Relaxed structures from a DFT study of interstitial B at the Σ5 (310)[001] symmetric tilt grain boundary in fluorite NiSi2

They can include metastable forms and reference structures, such as a clean host or a free molecule. Learned potentials proposed many of the starting structures, and made any amorphous part.

A periodic cell (1 B, 56 Ni and 112 Si atoms), relaxed in r2SCAN with the first 26 atoms held:
169
Lattice="5.3861 8.5162 0 -5.3861 8.5162 0 0 0 24.5604" pbc="T T T"
Ni -2.555 5.174 0.981
Ni 2.831 5.174 0.981
Si -3.897 9 1.099
Si 1.489 9.001 1.099
Si -1.43 9.138 1.162
Si 3.956 9.138 1.162
Ni 0.074 2.162 1.95
Ni 0.074 10.678 1.95
Ni -0.148 6.167 22.592
Ni -0.148 14.683 22.592
Si -3.992 10.443 22.722
Si 1.394 10.443 22.722
Si -1.388 10.543 22.737
Si 3.998 10.544 22.737
Si -1.474 4.523 23.595
Si -1.474 13.039 23.595
Si 1.407 4.787 23.678
Ni -2.56 8.873 23.684
Ni 2.826 8.874 23.684
Si 1.407 13.303 23.678
Ni -4.142 7.049 24.383
Si -1.248 7.027 24.362
Ni 1.244 7.049 24.383
Si 4.138 7.027 24.362
Si 0.133 2.947 24.469
Si 0.133 11.463 24.469
Si -3.946 6.651 2.028
Si 1.438 6.652 2.027
Si -1.297 6.666 2.139
Si 4.09 6.665 2.139
Si -1.286 3.998 2.63
Si 1.47 4.003 2.632
Si -1.287 12.514 2.625
Si 1.471 12.517 2.635
Ni -2.604 8.317 3.022
Ni 2.783 8.318 3.019
Ni 0.092 5.729 3.647
Ni 0.095 14.24 3.644
Si -3.967 10.023 3.686
Si -1.246 10.029 3.709
Si 1.42 10.026 3.681
Si 4.141 10.026 3.715
Ni -2.606 11.737 4.488
Ni 2.779 11.734 4.502
Si -3.975 7.422 4.583
Si -1.235 7.444 4.622
Si 1.412 7.426 4.582
Si 4.157 7.442 4.617
Si -1.267 4.892 5.312
Si 1.447 4.889 5.314
Si -1.261 13.401 5.311
Si 1.439 13.403 5.318
Ni 0.106 0.629 5.428
Ni 0.105 9.155 5.42
Si -1.262 2.331 6.202
Si 1.457 2.338 6.193
Si 1.463 10.848 6.208
Si -1.273 10.853 6.193
Ni -2.615 6.573 6.267
Ni 2.788 6.568 6.254
Ni 0.09 4.039 6.981
Ni 0.086 12.55 6.997
Si -3.954 8.283 7.114
Si -1.263 8.3 7.09
Si 1.454 8.29 7.083
Si 4.137 8.279 7.104
Si -1.253 5.695 7.908
Si 1.421 5.705 7.891
Ni -2.594 9.987 7.907
Ni 2.824 9.966 7.918
Si -1.254 14.219 7.923
Si 1.414 14.222 7.914
Si -1.233 3.176 8.703
Si 1.433 3.187 8.697
Ni 0.083 7.425 8.714
Si -1.262 11.706 8.709
Si 1.45 11.678 8.686
Ni 0.062 15.93 8.785
Ni -2.607 4.82 9.583
Ni 2.763 4.847 9.581
Si -3.967 9.13 9.595
Si 1.442 9.116 9.589
Si -1.296 9.148 9.744
Si 4.097 9.158 9.821
Ni 0.145 2.393 10.336
Si -1.351 6.64 10.34
Ni 0.134 10.862 10.289
Si 1.441 6.572 10.404
Si 4.027 6.629 10.449
Si -3.971 6.509 10.469
Ni -2.753 8.2 11.331
Si 1.442 12.48 11.289
Si -1.447 3.747 11.437
Si 1.437 4.015 11.364
Ni 2.588 8.209 11.412
Si -1.432 12.269 11.375
Si -0.108 5.685 12.09
Si -4.031 10.005 12.073
Si 1.18 9.997 12.101
Ni -1.273 10.082 12.103
Ni 4.236 9.973 12.154
Si -0.145 14.071 12.181
Si -3.344 6.714 13.079
B -1.867 5.242 13.192
Ni 2.549 11.843 13.269
Ni -2.807 11.935 13.281
Si 1.428 7.88 13.426
Si 3.95 7.984 13.382
Si -1.465 8.188 13.385
Ni -0.117 6.347 14.194
Ni -0.005 14.778 14.239
Si 3.933 10.335 14.339
Si -1.467 10.431 14.337
Si -4.087 10.357 14.396
Si 1.297 10.351 14.444
Si 1.29 4.511 14.911
Si -1.453 13.017 14.949
Si -1.494 4.469 15.047
Si 1.239 12.942 15.025
Ni -2.762 8.729 15.308
Ni 2.595 8.664 15.298
Ni -0.107 2.804 15.927
Si 4.012 6.991 15.945
Si -4.119 7.032 15.973
Si -1.422 7.033 16.005
Si 1.217 6.976 15.988
Ni -0.097 11.244 15.989
Ni -2.775 5.285 16.8
Ni 2.612 5.294 16.775
Si 1.245 9.548 16.924
Si -4.15 9.586 16.881
Si -1.413 9.577 16.896
Si 3.97 9.59 16.859
Si 1.265 3.626 17.602
Si -1.446 12.136 17.62
Si 1.266 12.128 17.631
Si -1.43 3.614 17.652
Ni -0.097 7.86 17.743
Ni -0.101 16.407 17.71
Si -1.46 6.175 18.509
Si 1.287 6.178 18.5
Si -1.462 14.709 18.487
Si 1.271 14.716 18.48
Ni -2.78 10.457 18.55
Ni 2.627 10.452 18.556
Ni -0.073 4.481 19.294
Ni -0.087 13.011 19.278
Si 1.264 8.747 19.401
Si -4.131 8.753 19.39
Si -1.43 8.758 19.402
Si 3.968 8.751 19.401
Si -1.401 2.81 20.208
Si 1.266 2.82 20.205
Ni -2.809 7.073 20.209
Ni 2.587 7.072 20.216
Si -1.409 11.335 20.195
Si 1.265 11.345 20.196
Si 1.25 5.348 21.001
Si -1.442 5.359 20.973
Si -1.439 13.874 20.973
Si 1.243 13.866 20.995
Ni -0.042 1.117 21.063
Ni -0.045 9.643 21.053
Ni -2.771 12.216 21.841
Ni 2.611 12.217 21.838
Si -1.421 7.941 21.878
Si 3.968 7.939 21.881
Si -4.078 7.905 22.085
Si 1.31 7.906 22.085

A periodic cell (1 B, 56 Ni and 112 Si atoms), relaxed in r2SCAN with the first 26 atoms held:
169
Lattice="5.3861 8.5162 0 -5.3861 8.5162 0 0 0 24.5604" pbc="T T T"
Ni -2.555 5.174 0.981
Ni 2.831 5.174 0.981
Si -3.897 9 1.099
Si 1.489 9.001 1.099
Si -1.43 9.138 1.162
Si 3.956 9.138 1.162
Ni 0.074 2.162 1.95
Ni 0.074 10.678 1.95
Ni -0.148 6.167 22.592
Ni -0.148 14.683 22.592
Si -3.992 10.443 22.722
Si 1.394 10.443 22.722
Si -1.388 10.543 22.737
Si 3.998 10.544 22.737
Si -1.474 4.523 23.595
Si -1.474 13.039 23.595
Si 1.407 4.787 23.678
Ni -2.56 8.873 23.684
Ni 2.826 8.874 23.684
Si 1.407 13.303 23.678
Ni -4.142 7.049 24.383
Si -1.248 7.027 24.362
Ni 1.244 7.049 24.383
Si 4.138 7.027 24.362
Si 0.133 2.947 24.469
Si 0.133 11.463 24.469
Si -3.95 6.645 2.025
Si 1.439 6.645 2.028
Si -1.291 6.657 2.135
Si 4.094 6.658 2.136
Si -1.291 3.988 2.626
Si 1.473 3.992 2.633
Si -1.29 12.504 2.627
Si 1.473 12.508 2.631
Ni -2.602 8.305 3.015
Ni 2.785 8.307 3.021
Ni 0.092 5.711 3.644
Ni 0.094 14.227 3.644
Si -3.967 10.006 3.682
Si -1.243 10.008 3.713
Si 1.414 10.005 3.684
Si 4.148 10.008 3.714
Ni -2.607 11.711 4.494
Ni 2.778 11.711 4.493
Si -3.967 7.4 4.578
Si -1.238 7.421 4.617
Si 1.412 7.405 4.579
Si 4.154 7.422 4.617
Si -1.262 4.861 5.308
Si 1.44 4.859 5.31
Si -1.264 13.378 5.306
Si 1.441 13.379 5.312
Ni 0.116 0.6 5.425
Ni 0.098 9.118 5.427
Si -1.266 2.295 6.187
Ni 2.774 6.54 6.248
Si -3.915 10.813 6.202
Si -1.27 10.818 6.198
Si 1.459 10.816 6.194
Ni -2.607 6.537 6.254
Ni 0.093 3.995 6.979
Ni 0.084 12.523 6.982
Si -3.939 8.248 7.104
Si -1.252 8.243 7.108
Si 1.429 8.236 7.099
Si 4.14 8.241 7.094
Si -1.251 5.658 7.901
Si 1.418 5.666 7.894
Ni -2.565 9.93 7.922
Ni 2.807 9.915 7.889
Si -1.255 14.183 7.9
Si 1.414 14.188 7.898
Si -1.267 3.143 8.669
Si 1.444 3.121 8.684
Si -1.221 11.641 8.712
Si 1.465 11.651 8.652
Ni 0.061 7.353 8.77
Ni 0.073 15.887 8.756
Ni -2.61 4.8 9.542
Ni 2.786 4.786 9.546
Si 1.458 9.027 9.589
Si -3.956 9.082 9.596
Si -1.271 9.103 9.804
Si 4.074 9.065 9.763
Ni 0.088 2.321 10.266
Ni 0.215 10.825 10.28
Si 4.054 6.519 10.417
Si -1.399 6.587 10.42
Si 1.392 6.441 10.463
Si -3.979 6.478 10.456
Si 1.423 3.984 11.243
Si -1.325 12.21 11.318
Si 1.488 12.457 11.307
Si -1.412 3.72 11.37
Ni 2.636 8.058 11.389
Ni -2.803 8.175 11.385
Si 1.403 9.932 12.047
Si -4.28 9.925 12.065
Ni -1.024 9.875 12.125
Ni 4.077 9.986 12.077
Si -0.22 5.591 12.189
Si -0.051 14.074 12.196
Ni -2.811 11.563 12.878
Si 1.893 6.769 13.263
Ni 2.596 11.894 13.261
Si -1.456 8.023 13.396
Si 3.968 8.069 13.379
Si -3.9 7.942 13.458
B 2.509 4.872 13.702
Ni 0.05 14.926 14.235
Ni -0.192 6.328 14.263
Si -1.445 10.38 14.291
Si 3.933 10.386 14.304
Si -4.027 10.388 14.403
Si 1.282 10.372 14.372
Si -1.49 4.507 14.926
Si 1.323 13.046 14.89
Si -1.356 13.209 15.014
Si 1.128 4.607 15.14
Ni 2.605 8.695 15.264
Ni -2.759 8.754 15.329
Ni -0.071 2.765 15.927
Ni -0.105 11.376 15.892
Si -4.093 7.045 16.022
Si -1.438 7.048 15.992
Si 4 7.046 15.981
Si 1.209 7.054 15.982
Ni -2.768 5.299 16.792
Si 1.236 9.606 16.848
Si 3.974 9.594 16.843
Ni 2.6 5.356 16.865
Si -4.136 9.601 16.915
Si -1.391 9.657 16.864
Si -1.427 3.633 17.596
Si 1.283 3.632 17.627
Si -1.44 12.174 17.611
Si 1.259 12.162 17.595
Ni -0.107 7.924 17.718
Ni -0.086 16.414 17.73
Si -1.453 6.205 18.491
Si 1.268 6.246 18.523
Si 3.931 6.225 18.532
Ni 2.617 10.47 18.514
Si 1.281 14.708 18.493
Ni -2.752 10.484 18.556
Ni -0.077 4.505 19.271
Ni -0.085 13.015 19.283
Si -4.113 8.774 19.393
Si -1.425 8.777 19.401
Si 1.264 8.776 19.388
Si 3.96 8.775 19.396
Si -1.406 2.827 20.181
Si 1.27 2.844 20.2
Ni -2.8 7.083 20.208
Ni 2.58 7.105 20.241
Si -1.402 11.348 20.206
Si 1.268 11.349 20.182
Ni -0.041 1.138 21.05
Si -1.441 5.363 20.969
Si 1.249 5.361 20.998
Si -1.446 13.886 20.974
Si 1.25 13.872 20.997
Ni -0.04 9.649 21.057
Ni -2.775 12.223 21.845
Ni 2.614 12.215 21.831
Si -1.414 7.946 21.878
Si 3.975 7.955 21.888
Si -4.078 7.909 22.082
Si 1.305 7.916 22.095

A slab (1 B, 56 Ni and 112 Si atoms), relaxed in r2SCAN with the first 26 atoms held:
169
Lattice="5.3861 8.5162 0 -5.3861 8.5162 0 0 0 37.64" pbc="T T F"
Ni -0.23 6.217 18.13
Ni -0.23 14.733 18.13
Si -4.056 10.479 18.212
Si 1.33 10.479 18.212
Si -1.439 10.577 18.234
Si 3.947 10.577 18.234
Si -1.525 4.531 19.101
Si -1.525 13.046 19.101
Si 1.354 4.805 19.171
Ni -2.628 8.946 19.198
Ni 2.758 8.946 19.198
Si 1.354 13.321 19.171
Ni -4.043 7.02 19.839
Si -1.496 6.996 19.829
Ni 1.343 7.019 19.839
Si 3.89 6.996 19.829
Si 0.082 2.97 19.974
Si 0.082 11.487 19.974
Ni -2.606 5.163 21.07
Ni 2.78 5.162 21.07
Si -3.947 8.991 21.174
Si 1.439 8.991 21.174
Si -1.452 9.127 21.224
Si 3.934 9.127 21.224
Ni 0.034 2.175 22.011
Ni 0.034 10.691 22.011
Si 2.517 12.503 6.509
Si 2.527 4.398 6.626
Si -3.659 10.691 7.314
Si 0.802 11.245 7.495
Si -0.914 3.133 7.601
Ni -1.367 10.891 7.6
Si -0.958 13.155 8.007
Si 0.71 4.84 8.08
Si 1.385 13.952 8.092
Ni -0.022 1.039 8.17
B 0.005 9.481 8.412
Si -3.969 7.84 8.739
Si 3.815 7.932 8.846
Si -1.446 7.934 8.861
Si 1.323 7.92 8.883
Ni 2.501 12.092 9.012
Ni -2.869 12.087 9.078
Ni -0.067 6.255 9.747
Ni -0.201 14.66 9.718
Si -1.442 10.366 9.813
Si 3.949 10.417 9.764
Si 1.2 1.903 9.872
Si 1.203 10.414 9.867
Si -1.473 4.542 10.547
Si 1.185 4.515 10.62
Si -1.489 13.002 10.64
Si 1.191 13.019 10.631
Ni -2.819 8.712 10.681
Ni 2.57 8.817 10.739
Si -4.206 7.035 11.396
Si -1.449 7.032 11.423
Si 1.214 7.086 11.445
Si 3.904 7.072 11.383
Ni -0.141 2.813 11.525
Ni -0.15 11.293 11.529
Ni -2.837 5.378 12.325
Ni 2.558 5.394 12.329
Si -4.171 9.609 12.331
Si -1.491 9.598 12.348
Si 1.217 9.624 12.388
Si 3.91 9.653 12.366
Si -1.5 3.676 13.143
Ni -0.151 16.429 13.132
Si 1.224 3.679 13.157
Ni -0.145 7.914 13.168
Si -1.499 12.189 13.159
Si 1.224 12.182 13.162
Si -1.511 6.246 14.012
Si 1.215 6.25 14.013
Si 3.886 6.253 14.014
Ni -2.828 10.49 14.027
Si 1.211 14.768 14.004
Ni 2.566 10.502 14.064
Ni -0.138 4.54 14.805
Ni -0.138 13.053 14.807
Si -4.192 8.791 14.852
Si -1.471 8.796 14.879
Si 1.201 8.797 14.874
Si 3.92 8.794 14.869
Si -1.457 2.859 15.706
Si 1.206 2.858 15.696
Ni -2.866 7.135 15.721
Ni 2.527 7.135 15.723
Si -1.464 11.366 15.696
Si 1.207 11.38 15.712
Ni -0.097 1.145 16.54
Si -1.504 5.41 16.486
Si 1.182 5.408 16.52
Ni -0.102 9.665 16.547
Si -1.501 13.924 16.486
Si 1.18 13.923 16.52
Ni -2.833 12.254 17.329
Ni 2.554 12.259 17.339
Si -1.479 7.993 17.39
Si 3.911 7.994 17.391
Si -4.135 7.939 17.601
Si 1.251 7.938 17.601
Si -4.003 6.657 22.083
Si 1.383 6.657 22.083
Si -1.302 6.675 22.176
Si 4.084 6.674 22.176
Si -1.335 3.992 22.71
Si 1.429 3.997 22.71
Si -1.335 12.508 22.71
Si 1.429 12.513 22.71
Ni -2.646 8.307 23.074
Ni 2.741 8.306 23.074
Ni 0.05 5.702 23.705
Si -4.003 10.02 23.746
Si 1.383 10.02 23.745
Ni 0.05 14.219 23.705
Si -1.296 10.025 23.768
Si 4.09 10.024 23.768
Si -4.014 7.399 24.641
Si 1.373 7.399 24.641
Ni -2.651 11.719 24.561
Ni 2.735 11.719 24.56
Si -1.278 7.413 24.668
Si 4.108 7.413 24.668
Ni 0.054 0.623 25.442
Si 1.382 4.85 25.398
Si -1.29 4.851 25.393
Ni 0.054 9.139 25.442
Si -1.29 13.368 25.393
Si 1.383 13.365 25.398
Si -1.313 2.314 26.279
Si 1.408 2.314 26.28
Ni -2.649 6.516 26.29
Ni 2.737 6.516 26.29
Si -1.313 10.83 26.28
Si 1.408 10.83 26.28
Ni 0.044 3.988 27.087
Si -3.963 8.264 27.103
Si -1.329 8.265 27.104
Si 1.424 8.265 27.103
Si 4.057 8.265 27.104
Ni 0.044 12.504 27.087
Ni -2.643 9.94 27.924
Ni 2.743 9.941 27.924
Si -1.293 5.669 27.983
Si 1.383 5.668 27.982
Si -1.293 14.185 27.983
Si 1.383 14.184 27.983
Ni 0.045 7.409 28.638
Ni 0.044 15.925 28.638
Si -1.333 3.155 28.884
Si 1.426 3.152 28.878
Si -1.333 11.671 28.884
Si 1.426 11.668 28.878
Ni -2.649 4.889 29.62
Ni 2.737 4.889 29.619
Si -3.996 9.032 29.715
Si -1.296 9.033 29.721
Si 1.389 9.032 29.714
Si 4.09 9.034 29.72
Ni 0.049 2.181 30.316
Ni 0.049 10.697 30.316
Si -1.156 6.487 30.468
Si 1.248 6.485 30.469
Si -1.157 15.003 30.468
Si 1.246 15.001 30.469
Ni -2.648 7.995 31.14
Ni 2.738 7.997 31.14

A slab (56 Ni and 112 Si atoms), relaxed in r2SCAN with the first 26 atoms held:
168
Lattice="5.3861 8.5162 0 -5.3861 8.5162 0 0 0 37.64" pbc="T T F"
Ni -0.23 6.217 18.13
Ni -0.23 14.733 18.13
Si -4.056 10.479 18.212
Si 1.33 10.479 18.212
Si -1.439 10.577 18.234
Si 3.947 10.577 18.234
Si -1.525 4.531 19.101
Si -1.525 13.046 19.101
Si 1.354 4.805 19.171
Ni -2.628 8.946 19.198
Ni 2.758 8.946 19.198
Si 1.354 13.321 19.171
Ni -4.043 7.02 19.839
Si -1.496 6.996 19.829
Ni 1.343 7.019 19.839
Si 3.89 6.996 19.829
Si 0.082 2.97 19.974
Si 0.082 11.487 19.974
Ni -2.606 5.163 21.07
Ni 2.78 5.162 21.07
Si -3.947 8.991 21.174
Si 1.439 8.991 21.174
Si -1.452 9.127 21.224
Si 3.934 9.127 21.224
Ni 0.034 2.175 22.011
Ni 0.034 10.691 22.011
Si 2.55 12.598 6.509
Si 2.517 4.411 6.639
Si -3.694 10.73 7.335
Si 0.779 11.35 7.423
Si -0.929 3.124 7.606
Ni -1.398 10.954 7.572
Si -1.007 13.189 8.044
Si 0.685 4.836 8.063
Si 1.369 13.901 8.103
Ni -0.034 1.045 8.187
Si -4.034 7.848 8.826
Si 3.844 7.93 8.893
Si -1.594 8.004 8.869
Si 1.413 7.96 8.955
Ni 2.512 12.071 9.01
Ni -2.897 12.106 9.098
Ni -0.092 6.345 9.687
Si -1.493 10.314 9.726
Si 1.179 10.276 9.654
Ni -0.164 14.677 9.716
Si 3.945 10.424 9.789
Si 1.191 1.908 9.897
Si -1.478 4.575 10.517
Si 1.158 4.567 10.607
Si -1.471 12.993 10.629
Si 1.202 12.991 10.625
Ni -2.893 8.719 10.764
Ni 2.646 8.803 10.813
Si -4.225 7.018 11.443
Si 3.944 7.049 11.422
Si -1.47 7.05 11.401
Si 1.224 7.088 11.423
Ni -0.129 11.227 11.436
Ni -0.145 2.858 11.533
Ni -2.835 5.371 12.32
Ni 2.572 5.388 12.316
Si -1.491 9.594 12.343
Si -4.199 9.635 12.371
Si 1.232 9.613 12.379
Si 3.931 9.677 12.401
Si 1.223 12.149 13.119
Si -1.48 12.157 13.11
Si -1.507 3.684 13.16
Si 1.236 3.689 13.162
Ni -0.141 7.895 13.161
Ni -0.149 16.433 13.18
Si -1.509 6.24 14.01
Si 1.221 6.242 14.01
Si 3.88 6.252 14.022
Ni -2.817 10.499 14.039
Si 1.223 14.766 14.01
Ni 2.563 10.504 14.085
Ni -0.133 4.539 14.812
Ni -0.134 13.039 14.77
Si -4.179 8.793 14.87
Si -1.466 8.792 14.868
Si 1.199 8.791 14.865
Si 3.91 8.793 14.889
Si -1.457 2.862 15.711
Si 1.212 2.86 15.698
Ni -2.857 7.132 15.728
Ni 2.521 7.13 15.732
Si -1.458 11.368 15.697
Si 1.205 11.382 15.715
Ni -0.096 1.149 16.544
Si -1.499 5.409 16.487
Si 1.181 5.407 16.526
Ni -0.102 9.663 16.546
Si -1.496 13.917 16.476
Si 1.179 13.918 16.509
Ni -2.829 12.254 17.332
Ni 2.552 12.262 17.343
Si -1.476 7.992 17.391
Si 3.911 7.995 17.393
Si -4.133 7.94 17.601
Si 1.249 7.937 17.6
Si -4.003 6.657 22.082
Si 1.383 6.657 22.082
Si -1.303 6.675 22.176
Si 4.085 6.674 22.176
Si -1.335 3.992 22.71
Si 1.429 3.997 22.71
Si -1.336 12.508 22.71
Si 1.43 12.513 22.71
Ni -2.646 8.307 23.074
Ni 2.741 8.306 23.073
Ni 0.05 5.703 23.704
Si -4.003 10.02 23.746
Si 1.384 10.02 23.745
Ni 0.05 14.218 23.704
Si -1.296 10.025 23.768
Si 4.091 10.024 23.768
Si -4.013 7.399 24.641
Si 1.373 7.399 24.64
Ni -2.651 11.719 24.561
Ni 2.735 11.719 24.56
Si -1.278 7.412 24.668
Si 4.108 7.413 24.668
Ni 0.055 0.622 25.443
Si 1.382 4.85 25.397
Si -1.29 4.851 25.392
Ni 0.054 9.139 25.441
Si -1.289 13.367 25.393
Si 1.383 13.365 25.398
Si -1.313 2.313 26.279
Si 1.408 2.314 26.28
Ni -2.649 6.515 26.29
Ni 2.737 6.516 26.289
Si -1.313 10.829 26.279
Si 1.408 10.83 26.279
Ni 0.044 3.988 27.086
Si -3.962 8.264 27.103
Si -1.328 8.264 27.103
Si 1.423 8.264 27.102
Si 4.058 8.264 27.104
Ni 0.044 12.504 27.087
Ni -2.642 9.94 27.924
Ni 2.743 9.94 27.924
Si -1.293 5.668 27.982
Si 1.383 5.668 27.982
Si -1.293 14.184 27.982
Si 1.383 14.184 27.982
Ni 0.045 7.409 28.637
Ni 0.045 15.925 28.638
Si -1.333 3.154 28.884
Si 1.426 3.152 28.878
Si -1.333 11.67 28.884
Si 1.426 11.668 28.878
Ni -2.649 4.889 29.619
Ni 2.737 4.889 29.618
Si -3.996 9.031 29.714
Si -1.295 9.033 29.721
Si 1.39 9.032 29.714
Si 4.091 9.033 29.72
Ni 0.049 2.18 30.315
Ni 0.049 10.696 30.316
Si -1.156 6.486 30.467
Si 1.248 6.484 30.468
Si -1.157 15.002 30.468
Si 1.247 15 30.469
Ni -2.648 7.994 31.139
Ni 2.738 7.996 31.139

A slab (1 B, 56 Ni and 112 Si atoms), relaxed in r2SCAN with the first 26 atoms held:
169
Lattice="5.3861 8.5162 0 -5.3861 8.5162 0 0 0 37.64" pbc="T T F"
Ni -0.23 6.217 18.13
Ni -0.23 14.733 18.13
Si -4.056 10.479 18.212
Si 1.33 10.479 18.212
Si -1.439 10.577 18.234
Si 3.947 10.577 18.234
Si -1.525 4.531 19.101
Si -1.525 13.046 19.101
Si 1.354 4.805 19.171
Ni -2.628 8.946 19.198
Ni 2.758 8.946 19.198
Si 1.354 13.321 19.171
Ni -4.043 7.02 19.839
Si -1.496 6.996 19.829
Ni 1.343 7.019 19.839
Si 3.89 6.996 19.829
Si 0.082 2.97 19.974
Si 0.082 11.487 19.974
Ni -2.606 5.163 21.07
Ni 2.78 5.162 21.07
Si -3.947 8.991 21.174
Si 1.439 8.991 21.174
Si -1.452 9.127 21.224
Si 3.934 9.127 21.224
Ni 0.034 2.175 22.011
Ni 0.034 10.691 22.011
Si 2.436 12.57 6.502
Si 2.368 4.551 6.649
Si -3.379 10.747 7.13
Si 0.659 11.345 7.443
Si -0.969 3.146 7.568
B -1.414 10.988 7.827
Si -1.026 13.246 7.942
Ni 0.097 1.117 8.086
Si 0.625 4.898 8.114
Si 1.357 13.971 8.103
Ni -0.16 9.455 8.289
Si -4.013 7.849 8.794
Si 3.865 7.956 8.823
Si 1.372 7.859 8.873
Si -1.556 7.782 8.974
Ni -2.795 12.101 8.995
Ni 2.488 12.127 8.986
Si 3.964 10.433 9.697
Ni -0.179 14.68 9.718
Ni -0.076 6.198 9.821
Si -4.149 10.442 9.831
Si 1.236 10.386 9.797
Si -1.502 10.342 9.86
Si -1.487 4.515 10.568
Si 1.217 4.479 10.613
Si -1.472 13.012 10.629
Si 1.194 13.005 10.62
Ni -2.874 8.725 10.743
Ni 2.628 8.822 10.723
Si -4.229 7.031 11.438
Si 1.238 7.098 11.435
Si 3.922 7.067 11.399
Ni -0.131 2.789 11.499
Si -1.458 7.04 11.45
Ni -0.148 11.281 11.501
Ni -2.848 5.381 12.324
Ni 2.568 5.383 12.314
Si -4.199 9.604 12.367
Si -1.494 9.6 12.368
Si 1.236 9.626 12.35
Si 3.925 9.642 12.367
Si -1.492 3.676 13.126
Si 1.222 3.676 13.147
Si 1.215 12.177 13.15
Ni -0.128 7.927 13.168
Si -1.488 12.182 13.153
Ni -0.165 16.41 13.173
Si 1.22 6.247 14.003
Si 3.878 6.237 14.024
Si -1.505 6.251 14.007
Ni -2.83 10.5 14.037
Ni 2.571 10.509 14.048
Si 1.211 14.76 14.019
Ni -0.137 4.541 14.795
Ni -0.137 13.042 14.811
Si -4.19 8.791 14.859
Si -1.465 8.802 14.881
Si 1.209 8.805 14.867
Si 3.907 8.795 14.877
Si -1.457 2.86 15.698
Si 1.203 2.863 15.699
Ni -2.857 7.138 15.721
Ni 2.52 7.132 15.725
Si -1.463 11.364 15.703
Si 1.213 11.377 15.709
Ni -0.1 1.147 16.541
Si -1.499 5.41 16.483
Si 1.178 5.406 16.518
Ni -0.096 9.666 16.549
Si -1.502 13.922 16.487
Si 1.183 13.923 16.52
Ni -2.835 12.255 17.332
Ni 2.558 12.259 17.336
Si -1.475 7.993 17.392
Si 3.909 7.993 17.391
Si -4.134 7.94 17.6
Si 1.249 7.938 17.601
Si -4.003 6.657 22.082
Si 1.384 6.657 22.083
Si -1.303 6.676 22.176
Si 4.083 6.675 22.176
Si -1.335 3.993 22.71
Si 1.429 3.997 22.71
Si -1.335 12.509 22.71
Si 1.429 12.514 22.71
Ni -2.646 8.308 23.074
Ni 2.741 8.308 23.074
Ni 0.05 5.704 23.704
Si -4.002 10.022 23.745
Si 1.383 10.022 23.745
Ni 0.05 14.22 23.704
Si -1.296 10.026 23.768
Si 4.09 10.026 23.768
Si -4.014 7.401 24.641
Si 1.372 7.401 24.64
Ni -2.651 11.721 24.561
Ni 2.735 11.721 24.56
Si -1.278 7.414 24.668
Si 4.108 7.414 24.668
Ni 0.055 0.625 25.442
Si -1.29 4.853 25.392
Si 1.382 4.851 25.398
Ni 0.054 9.14 25.442
Si -1.29 13.37 25.393
Si 1.382 13.367 25.398
Si -1.313 2.315 26.279
Si 1.408 2.316 26.28
Ni -2.649 6.517 26.29
Ni 2.737 6.518 26.289
Si -1.313 10.831 26.28
Si 1.408 10.832 26.279
Ni 0.044 3.99 27.086
Si -3.962 8.266 27.103
Si -1.329 8.267 27.103
Si 1.424 8.267 27.102
Si 4.057 8.267 27.103
Ni 0.045 12.506 27.087
Ni -2.643 9.942 27.924
Ni 2.743 9.943 27.923
Si -1.293 5.671 27.983
Si 1.383 5.67 27.982
Si -1.293 14.187 27.982
Si 1.383 14.187 27.982
Ni 0.045 7.411 28.637
Ni 0.044 15.927 28.637
Si -1.333 3.157 28.884
Si 1.426 3.154 28.878
Si -1.333 11.673 28.884
Si 1.426 11.67 28.878
Ni -2.649 4.892 29.619
Ni 2.737 4.891 29.618
Si -3.996 9.033 29.714
Si -1.296 9.035 29.721
Si 1.39 9.034 29.714
Si 4.09 9.036 29.72
Ni 0.049 2.182 30.315
Ni 0.049 10.698 30.315
Si -1.155 6.489 30.467
Si 1.248 6.487 30.468
Si -1.157 15.005 30.467
Si 1.246 15.003 30.468
Ni -2.648 7.995 31.139
Ni 2.738 7.998 31.139
